Relaxed point defects in CdBe3S4 (P21)

Each is one defect in a periodic cell, named by the atoms that it adds and removes. Nearby atoms may have rearranged, and its site needn't be the most stable one. Unless it was free, the lattice is the bulk crystal's, which may come from another functional.

P in place of one S atom (Be48Cd16PS63, charge +1), relaxed in r2SCAN+rVV10:
128
Lattice="-0.0215 0 12.4391 -0.0108 -11.7585 6.2196 14.4257 0 -0.0048" pbc="T T T"
Be 6.265 -0.028 0.506
Cd 9.892 -0.014 0.541
S 3.015 -0.833 2.484
S 6.324 -0.827 2.509
S 13.205 -0.425 2.476
Be 6.397 -2.996 2.555
Be 2.841 -2.936 2.572
Cd 13.445 -2.946 2.574
Be 9.755 -2.998 2.685
S 9.764 -0.9 2.883
S 4.612 -3.773 3.327
Be 4.632 -5.879 3.531
Be 4.626 -0.003 3.524
Be 7.963 -0.075 3.602
Cd 0.984 -5.897 3.689
Be 7.981 -5.922 3.654
Be 11.593 -5.878 3.657
S 8.042 -3.774 3.682
S 11.386 -3.79 3.744
Be 11.526 -0.104 3.686
Cd 0.969 -0.033 3.682
S 1.183 -3.394 3.786
S 11.937 -6.719 5.543
S 11.991 -0.897 5.544
S 7.81 -6.723 5.596
S 4.472 -6.306 5.643
S 7.822 -0.857 5.561
S 4.504 -0.418 5.65
Cd 4.449 -8.809 5.652
Be 8.058 -8.824 5.742
Be 11.7 -8.806 5.708
Be 8.109 -2.966 5.681
Be 11.693 -2.975 5.664
Cd 4.502 -2.93 5.696
Be 0.879 -8.806 5.842
Be 0.905 -2.936 5.805
S 0.928 -6.713 6.06
S 0.954 -0.837 6.064
S 13.484 -3.794 6.411
S 13.448 -9.623 6.524
Be 13.488 -11.733 6.678
Be 6.261 -5.88 6.743
Cd 9.883 -5.871 6.736
Be 13.513 -5.884 6.657
Cd 9.918 -0.107 6.715
Be 6.314 -0.013 6.735
Be 13.538 -0.015 6.654
Be 2.716 -11.748 6.798
S 6.501 -9.67 6.802
S 9.894 -9.258 6.782
Be 2.722 -5.869 6.801
S 6.573 -3.779 6.843
S 9.914 -3.366 6.796
S 2.453 -9.654 6.919
S 2.466 -3.775 6.914
Be 6.292 -8.845 8.712
S 3.005 -6.705 8.706
S 6.325 -6.676 8.738
S 13.21 -6.352 8.672
S 3.023 -0.83 8.702
S 6.354 -0.799 8.748
S 13.224 -0.442 8.678
Be 2.805 -8.806 8.795
Be 9.657 -8.792 8.849
Be 6.395 -2.974 8.783
Cd 13.45 -2.956 8.775
Be 2.836 -2.934 8.795
Be 9.758 -2.932 8.907
Cd 13.344 -8.849 8.963
S 9.776 -6.69 9.109
S 9.788 -0.793 9.097
S 4.607 -3.768 9.549
S 4.562 -9.648 9.555
S 7.915 -9.641 9.744
Be 4.622 -5.878 9.747
Be 4.634 -0.002 9.741
Be 7.981 -5.897 9.844
Be 11.563 -5.834 9.842
Cd 0.956 -5.889 9.891
S 8.046 -3.734 9.897
Be 7.986 -0.071 9.889
Cd 0.974 -0.038 9.903
Be 11.568 -0.022 9.889
S 1.166 -9.278 10.017
S 11.379 -3.741 9.954
S 1.177 -3.387 10.007
P 11.104 -9.763 10.102
Be 8.062 -8.822 11.653
Be 12.082 -8.652 11.749
S 12.01 -6.624 11.743
S 7.819 -6.738 11.78
S 7.813 -0.865 11.819
S 11.917 -0.837 11.774
Cd 4.587 -8.839 11.939
S 4.485 -6.328 11.866
Be 8.113 -2.975 11.915
Cd 4.497 -2.944 11.917
Be 11.667 -2.939 11.881
S 4.454 -0.437 11.853
Be 0.985 -8.797 12.032
Be 0.897 -2.907 12.024
S 10.163 -9.445 12.051
S 0.952 -6.696 12.272
S 0.902 -0.812 12.288
S 13.478 -3.735 12.629
S 13.59 -9.655 12.653
Cd 9.897 -5.95 12.92
Be 13.561 -5.809 12.886
Be 2.74 -11.751 13.019
Be 2.737 -5.866 13.017
Be 6.271 -5.899 12.951
S 9.912 -3.434 13.016
S 6.735 -9.67 13.051
S 2.52 -9.65 13.138
S 2.457 -3.772 13.13
S 6.57 -3.8 13.056
S 3.004 -6.711 14.926
S 13.22 -6.325 14.887
Be 2.833 -8.813 15.024
Be 6.407 -8.828 14.975
Cd 13.472 -8.807 15.008
S 6.337 -6.684 14.962
S 9.778 -6.744 15.328
S 4.625 -9.65 15.73
Be 9.727 -8.723 15.715
S 11.419 -9.66 16.208
S 8 -9.642 16.175
S 1.17 -9.287 16.257

P in place of one S atom (Be48Cd16PS63, charge +3), relaxed in r2SCAN+rVV10:
128
Lattice="-0.0215 0 12.4391 -0.0108 -11.7585 6.2196 14.4257 0 -0.0048" pbc="T T T"
Be 13.47 -0.021 0.34
Cd 9.889 -0.01 0.518
S 13.083 -0.528 2.348
Cd 13.281 -3.085 2.467
Be 2.754 -3.495 2.619
Be 6.4 -2.952 2.573
S 6.258 -0.775 2.563
S 2.784 -0.059 2.585
Be 9.733 -2.947 2.701
S 9.738 -0.836 2.892
S 4.593 -3.749 3.373
Cd 0.893 -5.978 3.647
Be 4.659 -5.885 3.552
Be 7.994 -5.905 3.667
Be 11.525 -5.89 3.667
S 8.018 -3.733 3.698
Be 7.978 -0.022 3.67
Be 11.497 -0.023 3.656
S 11.328 -3.792 3.782
S 1.105 -3.378 3.774
Cd 0.612 -0.663 3.761
S 11.936 -6.732 5.534
S 11.94 -0.856 5.522
Be 11.631 -8.813 5.628
Be 0.751 -8.749 5.614
S 7.825 -6.717 5.601
S 7.807 -0.833 5.597
Cd 4.686 -8.755 5.68
Be 8.149 -8.819 5.703
S 4.491 -6.29 5.665
Be 8.116 -2.935 5.699
Be 11.654 -2.948 5.68
S 4.472 -0.396 5.664
Cd 4.522 -2.902 5.754
Be 0.877 -2.993 5.89
S 0.923 -6.702 6.032
S 0.925 -0.867 6.148
S 13.444 -9.687 6.279
S 13.453 -3.81 6.429
Be 2.667 -11.747 6.598
S 2.357 -9.635 6.643
Cd 9.893 -5.872 6.748
Be 13.491 -5.906 6.661
Cd 9.881 -0.012 6.745
Be 13.472 -0.025 6.669
Be 6.287 -11.75 6.786
S 9.934 -9.263 6.803
Be 2.734 -5.879 6.765
Be 6.321 -5.851 6.762
S 9.904 -3.37 6.806
Be 2.742 -0.008 6.812
Be 6.3 -0.003 6.777
S 6.631 -9.651 6.903
S 2.474 -3.797 6.922
S 6.583 -3.755 6.862
P 1.789 -9.874 8.685
Cd 13.494 -9.033 8.698
S 3.054 -6.629 8.746
S 13.256 -6.503 8.67
S 3.001 -0.829 8.719
S 13.174 -0.465 8.665
Be 6.611 -8.756 8.815
S 6.398 -6.624 8.762
Be 6.426 -2.95 8.804
Cd 13.421 -2.97 8.797
Be 2.839 -2.94 8.808
S 6.333 -0.789 8.773
Be 9.833 -8.815 8.905
Be 9.758 -2.952 8.914
Be 3.329 -8.559 9.053
S 9.813 -6.713 9.112
S 9.753 -0.839 9.109
S 4.625 -3.723 9.564
S 4.904 -9.518 9.697
Be 4.704 -5.803 9.774
Be 4.623 -0.004 9.75
Be 4.686 -11.586 9.853
S 8.16 -9.616 9.927
Cd 0.917 -5.917 9.874
Be 8.038 -5.885 9.895
Be 11.583 -5.923 9.863
S 11.38 -3.817 9.938
S 8.055 -3.731 9.928
Cd 0.914 -0.039 9.855
Be 7.979 -0.029 9.893
Be 11.505 -0.009 9.857
S 11.445 -9.671 9.95
S 1.178 -3.436 9.994
S 11.889 -0.868 11.715
S 7.818 -6.719 11.822
S 11.929 -6.734 11.752
Be 11.634 -2.962 11.836
S 7.783 -0.84 11.833
Be 8.157 -8.815 11.927
Be 11.659 -8.804 11.852
S 4.495 -6.253 11.88
Cd 4.551 -2.922 11.934
Be 8.12 -2.939 11.928
S 4.456 -0.41 11.896
Be 0.851 -2.958 11.989
Cd 4.614 -8.712 12.072
S 0.885 -0.869 12.247
S 0.931 -6.731 12.263
S 13.496 -9.69 12.52
Be 0.818 -8.722 12.491
S 13.453 -3.807 12.556
Be 13.468 -5.883 12.847
S 9.94 -9.261 13.016
Be 2.745 -5.871 12.996
Be 6.304 -5.869 12.995
Cd 9.885 -5.878 12.966
S 9.911 -3.376 13.026
S 2.497 -9.653 13.06
S 6.628 -9.667 13.109
S 2.452 -3.771 13.096
S 6.579 -3.766 13.097
Cd 13.295 -8.867 14.948
S 2.997 -6.678 14.929
S 13.164 -6.347 14.862
Be 2.831 -8.796 14.991
Be 6.405 -8.848 15.035
S 6.326 -6.678 14.99
Be 9.72 -8.816 15.125
S 9.751 -6.71 15.331
S 4.573 -9.641 15.775
S 1.114 -9.265 16.093
S 11.312 -9.662 16.171
S 8.025 -9.62 16.151

P in place of one S atom (Be48Cd16PS63, atomic moments summing to 0.5 μB), loosely relaxed in r2SCAN+rVV10:
128
Lattice="-0.0215 0 12.4391 -0.0108 -11.7585 6.2196 14.4257 0 -0.0048" pbc="T T T"
Be 13.504 0 0.396
Be 6.296 -0.016 0.514
Cd 9.912 -0.012 0.508
S 13.176 -0.5 2.405
S 3.008 -0.803 2.485
S 6.352 -0.81 2.522
Be 6.409 -2.978 2.563
Cd 13.437 -3.008 2.553
Be 2.838 -2.916 2.571
Be 9.765 -2.947 2.692
S 9.78 -0.834 2.884
S 4.612 -3.758 3.326
Be 4.641 -5.872 3.53
Be 4.646 -0.002 3.523
Cd 0.884 -0.007 3.586
Be 7.995 -0.04 3.645
Be 11.549 -0.004 3.642
Cd 0.962 -5.91 3.675
Be 7.999 -5.92 3.654
Be 11.562 -5.883 3.661
S 11.372 -3.779 3.749
S 8.05 -3.749 3.683
S 1.181 -3.394 3.773
S 11.942 -6.727 5.539
S 11.942 -0.844 5.521
S 7.823 -6.73 5.593
S 4.485 -6.308 5.648
S 7.817 -0.849 5.585
S 4.479 -0.429 5.639
Cd 4.535 -8.816 5.679
Be 8.13 -8.838 5.687
Be 11.682 -8.824 5.654
Be 8.118 -2.954 5.69
Cd 4.506 -2.939 5.703
Be 11.674 -2.939 5.654
Be 0.902 -8.818 5.802
Be 0.887 -2.919 5.782
S 0.928 -0.801 5.997
S 0.932 -6.719 6.054
S 13.476 -9.664 6.39
S 13.472 -3.781 6.396
Be 6.284 -5.893 6.748
Cd 9.896 -5.89 6.744
Be 13.509 -5.888 6.656
Be 6.279 -0.011 6.739
Cd 9.894 -0.004 6.722
Be 2.732 -11.751 6.776
S 6.594 -9.669 6.836
S 9.925 -9.262 6.795
Be 2.722 -5.872 6.785
S 6.58 -3.785 6.844
S 9.915 -3.379 6.795
S 2.494 -9.658 6.879
S 2.451 -3.771 6.9
S 13.222 -0.477 8.647
S 3.021 -6.717 8.694
S 13.22 -6.397 8.668
S 3.005 -0.839 8.688
S 6.342 -0.808 8.745
Be 6.436 -8.859 8.776
Cd 13.496 -8.945 8.812
Be 2.915 -8.847 8.764
S 6.351 -6.685 8.752
Be 6.402 -2.98 8.782
Cd 13.445 -2.98 8.779
Be 2.826 -2.945 8.787
Be 9.776 -8.829 8.91
Be 9.762 -2.95 8.907
S 9.787 -6.716 9.114
S 9.782 -0.834 9.096
S 4.666 -9.656 9.537
S 4.606 -3.775 9.537
Be 4.626 -0.009 9.736
Be 4.632 -5.886 9.752
Be 11.558 -0.004 9.846
S 8.063 -9.629 9.901
Cd 0.95 -5.936 9.898
Be 7.995 -5.919 9.873
Be 11.566 -5.898 9.869
S 11.378 -3.788 9.948
S 8.047 -3.749 9.903
Cd 0.951 -0.027 9.882
Be 7.991 -0.041 9.862
S 11.38 -9.659 9.96
P 1.257 -9.209 10.043
S 1.179 -3.425 10
S 11.925 -0.849 11.721
S 7.808 -6.729 11.811
S 11.931 -6.724 11.756
S 7.813 -0.851 11.801
Cd 4.485 -8.825 11.909
Be 8.111 -8.835 11.91
Be 11.665 -8.82 11.873
S 4.465 -6.315 11.868
Be 8.11 -2.957 11.911
Cd 4.501 -2.95 11.913
Be 11.662 -2.943 11.855
S 4.474 -0.439 11.854
Be 0.887 -2.934 12.011
Be 0.877 -8.773 12.077
S 0.915 -6.685 12.302
S 0.919 -0.836 12.259
S 13.448 -9.646 12.639
S 13.457 -3.775 12.599
Be 13.493 -11.741 12.855
Be 13.485 -5.862 12.875
Be 2.711 -11.747 12.999
S 9.904 -9.257 13.016
Be 2.717 -5.859 13.028
Be 6.268 -5.896 12.965
Cd 9.883 -5.89 12.959
S 9.908 -3.38 13.013
S 6.567 -9.663 13.057
S 2.455 -3.765 13.132
S 6.57 -3.789 13.064
S 2.456 -9.653 13.154
S 3.009 -6.706 14.931
S 13.195 -6.333 14.893
Be 6.393 -8.858 14.997
Be 2.831 -8.813 15.028
Cd 13.418 -8.844 15.008
S 6.332 -6.684 14.974
Be 9.751 -8.826 15.129
S 9.77 -6.713 15.334
S 4.606 -9.656 15.761
S 8.036 -9.628 16.118
S 11.36 -9.658 16.18
S 1.167 -9.279 16.222

P in place of one S atom (Be48Cd16PS63, charge +2, atomic moments summing to 0.6 μB), relaxed in r2SCAN+rVV10:
128
Lattice="-0.0215 0 12.4391 -0.0108 -11.7585 6.2196 14.4257 0 -0.0048" pbc="T T T"
Be 13.481 -0.011 0.39
Be 6.303 -0.021 0.546
Cd 9.896 -0.014 0.519
Be 2.714 -0.099 0.595
S 13.175 -0.484 2.41
Cd 13.403 -3.011 2.531
S 3.066 -0.846 2.501
S 6.372 -0.815 2.541
Be 2.857 -2.97 2.583
Be 6.423 -2.986 2.577
Be 9.767 -2.946 2.695
S 9.793 -0.832 2.894
S 4.624 -3.776 3.345
Be 4.645 -5.879 3.523
Be 11.556 -5.881 3.649
Cd 0.902 -0.293 3.642
Be 4.69 -0.024 3.554
Cd 0.953 -5.895 3.664
Be 8.002 -5.911 3.658
S 11.374 -3.78 3.75
S 8.057 -3.747 3.693
Be 8.018 -0.038 3.665
Be 11.552 -0.007 3.658
S 1.169 -3.38 3.775
S 11.928 -6.719 5.528
S 11.944 -0.837 5.534
Cd 4.714 -8.764 5.625
Be 11.625 -8.808 5.608
S 7.813 -6.728 5.595
S 7.821 -0.845 5.597
Be 0.783 -8.771 5.746
Be 8.144 -8.827 5.692
S 4.467 -6.313 5.659
Be 8.123 -2.951 5.696
Cd 4.52 -2.936 5.714
Be 11.668 -2.936 5.656
S 4.488 -0.425 5.655
Be 0.887 -2.944 5.809
S 0.917 -6.708 6.05
S 0.933 -0.823 6.055
S 13.414 -9.679 6.286
S 13.467 -3.773 6.401
Be 13.484 -5.866 6.64
Cd 9.885 -5.871 6.738
Cd 9.889 -0.005 6.74
Be 13.5 -0.01 6.653
S 9.921 -9.259 6.797
Be 2.715 -5.863 6.778
Be 6.299 -5.875 6.762
S 9.917 -3.369 6.798
Be 2.734 -0.019 6.792
Be 6.294 -0.012 6.756
S 6.619 -9.674 6.88
S 2.462 -3.777 6.908
S 6.583 -3.779 6.855
S 2.227 -9.695 7.113
Cd 13.304 -8.857 8.657
S 3.062 -6.65 8.716
S 13.208 -6.36 8.663
S 3.007 -0.84 8.702
S 13.214 -0.455 8.663
Be 6.51 -8.828 8.808
Be 3.231 -8.668 8.8
S 6.368 -6.669 8.763
Be 6.415 -2.965 8.793
Cd 13.433 -2.97 8.784
Be 2.834 -2.949 8.798
S 6.34 -0.798 8.761
Be 9.779 -8.813 8.912
Be 9.757 -2.942 8.909
P 1.348 -9.513 9.074
S 9.79 -6.705 9.108
S 9.77 -0.831 9.106
S 4.766 -9.661 9.584
S 4.619 -3.737 9.565
Be 4.624 -0.013 9.741
Be 4.686 -5.828 9.779
S 8.1 -9.625 9.919
Cd 0.937 -5.929 9.857
Be 8.011 -5.899 9.884
Be 11.545 -5.873 9.875
S 8.05 -3.739 9.913
Cd 0.947 -0.061 9.891
Be 7.986 -0.032 9.876
Be 11.535 -0.008 9.858
S 11.383 -9.655 9.969
S 11.372 -3.776 9.952
S 1.178 -3.433 10
S 11.91 -0.856 11.732
S 7.812 -6.721 11.815
S 11.923 -6.711 11.753
S 7.796 -0.846 11.812
Cd 4.555 -8.774 11.939
Be 8.129 -8.82 11.917
Be 11.646 -8.783 11.865
S 4.482 -6.29 11.873
Cd 4.506 -2.905 11.934
Be 8.112 -2.949 11.917
Be 11.649 -2.947 11.859
S 4.442 -0.361 11.889
Be 0.881 -2.96 12.014
S 0.926 -6.72 12.253
S 0.903 -0.857 12.276
Be 0.815 -8.713 12.491
S 13.479 -9.662 12.561
S 13.457 -3.788 12.595
Be 13.471 -5.868 12.864
S 9.915 -9.253 13.011
Be 2.739 -5.861 13.015
Be 6.285 -5.878 12.975
Cd 9.873 -5.871 12.964
S 9.906 -3.37 13.02
S 2.479 -9.658 13.094
S 6.588 -9.664 13.072
S 2.457 -3.776 13.131
S 6.567 -3.773 13.072
S 2.999 -6.704 14.923
S 13.204 -6.364 14.878
Cd 13.396 -8.876 15.029
Be 2.84 -8.797 15.013
Be 6.408 -8.847 14.998
S 6.333 -6.682 14.977
Be 9.73 -8.812 15.113
S 9.765 -6.707 15.329
S 4.593 -9.654 15.752
S 8.028 -9.621 16.13
S 11.326 -9.659 16.152
S 1.199 -9.301 16.227

P in place of one S atom (Be96Cd32PS127, charge -1), relaxed in r2SCAN+rVV10:
256
Lattice="0.0215 11.7585 -12.4391 -0.0215 11.7585 12.4391 14.4257 11.7585 -0.0048" pbc="T T T"
S 9.952 20.144 -11.863
S 2.509 13.855 -11.775
S 13.243 23.029 -10
Be 2.874 14.706 -9.875
Be 6.448 14.653 -9.877
S 6.393 16.831 -9.913
Cd 13.485 20.55 -9.878
Be 9.8 20.575 -9.743
S 4.673 13.864 -9.136
Be 4.669 17.639 -8.924
Cd 0.997 11.873 -8.764
Be 8.028 17.598 -8.791
S 8.081 19.771 -8.754
Be 11.603 23.526 -8.804
S 11.414 19.739 -8.702
P 1.249 14.304 -8.637
S 7.842 16.792 -6.851
S 11.962 16.792 -6.907
S 11.964 22.674 -6.913
S 4.493 11.332 -6.801
Cd 4.459 14.678 -6.773
S 4.496 17.197 -6.799
Be 11.701 20.582 -6.795
S 7.846 22.671 -6.847
Be 11.708 26.45 -6.805
Be 8.127 14.682 -6.746
Cd 4.526 20.566 -6.739
Be 8.141 20.563 -6.745
Be 0.917 8.83 -6.644
Be 0.916 14.715 -6.628
S 0.945 10.907 -6.395
S 0.942 16.832 -6.333
S 13.493 19.734 -6.049
S 13.48 25.62 -6.019
Be 13.527 17.641 -5.794
Be 13.535 23.523 -5.798
Be 6.289 11.754 -5.703
Be 6.292 17.616 -5.702
Cd 9.914 17.635 -5.706
Cd 9.927 23.52 -5.711
Be 2.725 11.763 -5.648
S 6.572 13.863 -5.606
S 9.934 14.263 -5.648
Be 2.742 17.647 -5.636
S 6.599 19.728 -5.593
S 9.942 20.142 -5.646
S 9.939 26.027 -5.647
S 2.483 7.972 -5.532
S 2.471 13.852 -5.479
S 2.486 19.746 -5.521
S 13.238 17.17 -3.78
S 13.232 23.045 -3.775
S 13.224 28.94 -3.763
Be 2.853 8.816 -3.652
Be 6.418 8.782 -3.658
S 3.038 10.918 -3.737
S 6.366 10.954 -3.691
Be 6.415 14.658 -3.661
Cd 13.454 14.66 -3.657
S 3.044 16.803 -3.725
S 6.367 16.832 -3.687
Be 6.42 20.537 -3.653
Cd 13.463 20.541 -3.672
S 6.366 22.71 -3.691
Cd 13.458 26.431 -3.662
Be 2.858 14.692 -3.626
Be 2.853 20.582 -3.643
Be 9.78 14.693 -3.53
Be 9.785 20.575 -3.529
Be 9.787 26.452 -3.531
S 9.805 16.807 -3.334
S 9.807 22.689 -3.336
S 4.629 7.987 -2.895
S 4.635 13.864 -2.875
S 4.629 19.749 -2.883
Be 4.649 11.75 -2.692
Be 4.653 17.634 -2.688
Be 4.651 23.514 -2.694
Cd 0.974 11.728 -2.569
Be 8.011 11.722 -2.57
Cd 0.975 17.597 -2.558
Be 8.012 17.598 -2.569
Be 11.58 17.638 -2.577
Be 8.015 23.477 -2.574
Be 11.581 23.52 -2.572
Be 11.574 29.399 -2.563
Cd 0.974 5.835 -2.541
S 8.064 13.894 -2.538
S 11.39 13.864 -2.485
S 11.399 19.745 -2.484
S 8.068 19.771 -2.535
S 11.397 25.625 -2.474
S 8.069 25.65 -2.539
S 1.199 8.346 -2.448
S 1.193 14.235 -2.424
S 1.198 20.108 -2.439
S 11.951 10.918 -0.696
S 11.952 16.797 -0.703
S 11.947 22.679 -0.688
S 11.947 28.554 -0.682
S 4.503 5.449 -0.593
S 7.84 10.917 -0.627
S 4.494 11.319 -0.572
Be 11.694 14.698 -0.569
S 7.839 16.794 -0.626
S 4.494 17.201 -0.57
Be 11.688 20.582 -0.573
S 7.836 22.668 -0.634
S 4.496 23.081 -0.581
Be 11.686 26.458 -0.567
S 7.839 28.551 -0.635
Be 11.689 32.343 -0.569
Cd 4.517 8.81 -0.521
Be 8.131 8.808 -0.526
Cd 4.515 14.695 -0.507
Be 8.133 14.684 -0.527
Cd 4.512 20.578 -0.508
Be 8.132 20.56 -0.525
Be 8.134 26.441 -0.531
Cd 4.519 26.457 -0.522
Be 0.901 2.936 -0.413
Be 0.906 8.831 -0.435
Be 0.903 14.701 -0.415
Be 0.904 20.584 -0.422
S 0.938 5.042 -0.162
S 0.939 10.928 -0.183
S 0.938 16.799 -0.171
S 0.937 22.679 -0.168
S 13.472 13.866 0.175
S 13.485 19.752 0.16
S 13.479 25.615 0.182
S 13.482 31.495 0.175
Be 13.51 11.774 0.439
Be 13.509 17.652 0.424
Be 13.515 23.515 0.431
Be 13.516 29.402 0.428
Be 6.296 5.864 0.52
Be 6.295 11.744 0.524
Cd 9.918 11.759 0.525
Be 6.295 17.622 0.525
Cd 9.921 17.626 0.525
Be 6.294 23.502 0.52
Cd 9.901 23.512 0.519
Cd 9.903 29.395 0.523
Be 2.746 5.892 0.562
S 6.592 7.975 0.625
Be 2.734 11.755 0.573
S 6.592 13.852 0.63
S 9.929 14.266 0.572
Be 2.733 17.638 0.573
S 6.589 19.729 0.627
S 9.932 20.137 0.575
Be 2.736 23.519 0.582
S 6.598 25.611 0.615
S 9.932 26.021 0.578
S 2.468 7.986 0.68
S 2.47 13.853 0.697
S 2.468 19.73 0.691
S 3.064 5.074 2.447
S 13.185 17.201 2.418
S 13.225 23.013 2.441
S 13.229 28.923 2.444
S 3.019 10.912 2.483
S 6.355 10.954 2.531
S 3.024 16.796 2.481
S 6.353 16.829 2.533
S 3.018 22.667 2.478
S 6.36 22.706 2.526
Be 2.83 8.798 2.579
Be 6.414 8.783 2.566
Be 2.841 14.692 2.577
Be 6.411 14.657 2.571
Cd 13.543 14.659 2.601
Be 6.409 20.539 2.567
Cd 13.473 20.482 2.567
Be 2.843 20.583 2.571
Cd 13.456 26.42 2.56
Be 9.783 14.69 2.696
Be 9.773 20.574 2.694
Be 9.78 26.448 2.696
S 9.792 10.928 2.891
S 9.786 16.808 2.895
S 9.795 22.688 2.891
S 9.803 28.563 2.893
S 4.626 7.996 3.327
S 4.616 13.862 3.332
S 4.618 19.741 3.329
Be 4.635 11.746 3.526
Be 4.638 17.631 3.525
Be 4.629 23.514 3.506
Be 11.567 17.645 3.642
Be 8 23.478 3.647
Be 11.576 23.508 3.645
Be 11.575 29.395 3.649
Cd 0.953 5.689 3.664
Cd 0.955 11.706 3.661
Be 8.004 11.721 3.651
S 8.055 13.892 3.687
S 11.396 13.87 3.722
Cd 0.967 17.602 3.67
Be 7.999 17.599 3.651
S 8.055 19.772 3.686
S 11.38 19.754 3.748
S 8.07 25.649 3.685
S 11.396 25.616 3.739
S 1.198 8.273 3.786
S 1.188 14.217 3.783
S 1.195 20.103 3.783
S 11.95 16.798 5.525
S 11.935 22.682 5.535
S 4.482 11.319 5.644
S 7.822 16.794 5.592
S 4.48 17.196 5.642
S 7.815 22.673 5.589
Be 11.674 26.456 5.649
Cd 4.503 14.689 5.705
Be 8.122 14.684 5.692
Cd 4.494 20.587 5.695
Be 8.113 20.564 5.694
Be 11.669 20.586 5.653
Be 0.897 8.807 5.781
Be 0.893 14.699 5.796
S 0.927 10.913 6.042
S 0.928 16.794 6.048
S 13.463 19.752 6.397
S 13.469 25.62 6.397
Be 13.506 23.52 6.646
Be 6.283 11.743 6.741
Be 6.28 17.625 6.739
Cd 9.906 17.63 6.728
Be 13.504 17.656 6.658
Cd 9.885 23.514 6.736
Be 2.722 11.754 6.789
S 6.58 13.851 6.843
Be 2.724 17.638 6.79
S 6.568 19.733 6.841
S 9.912 20.141 6.797
S 2.458 13.852 6.907
S 3.009 10.93 8.703
S 3.013 16.803 8.697
S 6.347 16.831 8.744
S 13.219 23.052 8.662
Be 2.832 14.696 8.79
Be 6.4 14.658 8.782
Cd 13.438 20.543 8.779
Be 9.759 20.573 8.912
S 9.784 16.81 9.105
S 9.782 22.687 9.107
S 4.61 13.868 9.542
Be 4.633 17.632 9.738
Cd 0.952 11.729 9.902
Be 7.992 17.599 9.865
S 8.042 19.773 9.904
Be 11.559 23.518 9.865
S 1.176 14.238 9.994
S 11.372 19.748 9.962
